Relaxed structures: Tl3SeI

One point defect at a time was put into Tl3SeI: Se vacancy; I vacancy; Cu interstitial. The perfect cell has 30 atoms. Its lattice was held, and the atoms relaxed.

Tl3SeI (P63/mmc), relaxed in r2SCAN:
{"group": "P6_3/mmc", "cell": {"a": 7.517, "c": 7.734}, "sites": [["I", "2c", "1/3", "2/3", 0.25], ["Se", "2a", 0, 0, 0], ["Tl", "6h", 0.176, 0.3519, 0.75]]}

Tl3SeI (P63/mmc), relaxed in PBEsol:
{"group": "P6_3/mmc", "cell": {"a": 7.332, "c": 7.608}, "sites": [["I", "2c", "1/3", "2/3", 0.25], ["Se", "2a", 0, 0, 0], ["Tl", "6h", 0.1781, 0.3563, 0.75]]}

A neutral Se vacancy in Tl3SeI (P63/mmc), 30-atom cell, relaxed in r2SCAN:
{"group": "R-3", "cell": {"a": 13.02, "c": 23.202}, "sites": [["I", "18f", 0.0015, 0.6748, 0.0813], ["Se", "3b", 0, 0, 0.5], ["Se", "6c", 0, 0, 0.1553], ["Se", "6c", 0, 0, 0.3269], ["Tl", "18f", 0.0013, 0.8343, 0.9354], ["Tl", "18f", 0.002, 0.1754, 0.4131], ["Tl", "18f", 0.0071, 0.18, 0.7599]]}

A neutral Se vacancy in Tl3SeI (P63/mmc), 30-atom cell, relaxed in PBEsol:
{"group": "R-3", "cell": {"a": 12.699, "c": 22.824}, "sites": [["I", "18f", 0.0018, 0.6748, 0.0815], ["Se", "3b", 0, 0, 0.5], ["Se", "6c", 0, 0, 0.1535], ["Se", "6c", 0, 0, 0.3252], ["Tl", "18f", 0.0022, 0.8318, 0.9374], ["Tl", "18f", 0.0035, 0.1777, 0.4121], ["Tl", "18f", 0.008, 0.1827, 0.7618]]}

A neutral I vacancy in Tl3SeI (P63/mmc), 30-atom cell, relaxed in r2SCAN:
{"group": "R32", "cell": {"a": 13.02, "c": 23.202}, "sites": [["I", "6c", 0, 0, 0.1719], ["I", "9d", 0, 0.335, 0], ["Se", "18f", 0.0007, 0.6616, 0.2493], ["Tl", "9d", 0, 0.8427, 0], ["Tl", "9e", 0, 0.4941, 0.5], ["Tl", "18f", 0.0021, 0.8417, 0.6709], ["Tl", "18f", 0.0081, 0.4928, 0.8356]]}

A neutral I vacancy in Tl3SeI (P63/mmc), 30-atom cell, relaxed in PBEsol:
{"group": "R32", "cell": {"a": 12.699, "c": 22.824}, "sites": [["I", "6c", 0, 0, 0.1718], ["I", "9d", 0, 0.3351, 0], ["Se", "18f", 0.007, 0.6589, 0.2489], ["Tl", "9d", 0, 0.8434, 0], ["Tl", "9e", 0, 0.4986, 0.5], ["Tl", "18f", 0.003, 0.844, 0.6749], ["Tl", "18f", 0.0138, 0.4901, 0.8372]]}

A neutral Cu interstitial in Tl3SeI (P63/mmc), 30-atom cell, relaxed in r2SCAN:
{"group": "P-1", "cell": {"a": 10.785, "b": 10.785, "c": 10.785, "alpha": 74.26, "beta": 74.26, "gamma": 74.26}, "sites": [["Cu", "1b", 0, 0, 0.5], ["I", "2i", 0.0871, 0.4158, 0.7536], ["I", "2i", 0.2186, 0.911, 0.565], ["I", "2i", 0.4244, 0.7539, 0.0871], ["Se", "1a", 0, 0, 0], ["Se", "1h", 0.5, 0.5, 0.5], ["Se", "2i", 0.1636, 0.1677, 0.1688], ["Se", "2i", 0.3401, 0.3284, 0.3322], ["Tl", "2i", 0.0716, 0.2687, 0.4203], ["Tl", "2i", 0.091, 0.7386, 0.92], ["Tl", "2i", 0.0984, 0.8971, 0.2477], ["Tl", "2i", 0.2419, 0.5873, 0.4158], ["Tl", "2i", 0.2512, 0.4239, 0.075], ["Tl", "2i", 0.2581, 0.0877, 0.9097], ["Tl", "2i", 0.4086, 0.5735, 0.7629], ["Tl", "2i", 0.4115, 0.2461, 0.5977], ["Tl", "2i", 0.4257, 0.0734, 0.2412]]}

A neutral Cu interstitial in Tl3SeI (P63/mmc), 30-atom cell, relaxed in PBEsol:
{"group": "P-1", "cell": {"a": 10.566, "b": 10.566, "c": 10.566, "alpha": 73.88, "beta": 73.88, "gamma": 73.88}, "sites": [["Cu", "1b", 0, 0, 0.5], ["I", "2i", 0.0877, 0.4165, 0.7525], ["I", "2i", 0.2228, 0.8981, 0.5608], ["I", "2i", 0.4279, 0.7594, 0.0933], ["Se", "1a", 0, 0, 0], ["Se", "1h", 0.5, 0.5, 0.5], ["Se", "2i", 0.1547, 0.1675, 0.1778], ["Se", "2i", 0.349, 0.3204, 0.3312], ["Tl", "2i", 0.0737, 0.2699, 0.4308], ["Tl", "2i", 0.095, 0.8923, 0.2515], ["Tl", "2i", 0.0958, 0.7359, 0.9214], ["Tl", "2i", 0.2404, 0.5838, 0.4135], ["Tl", "2i", 0.25, 0.422, 0.0772], ["Tl", "2i", 0.2584, 0.0947, 0.9127], ["Tl", "2i", 0.4024, 0.5723, 0.7647], ["Tl", "2i", 0.4179, 0.2415, 0.6011], ["Tl", "2i", 0.4264, 0.0658, 0.2334]]}
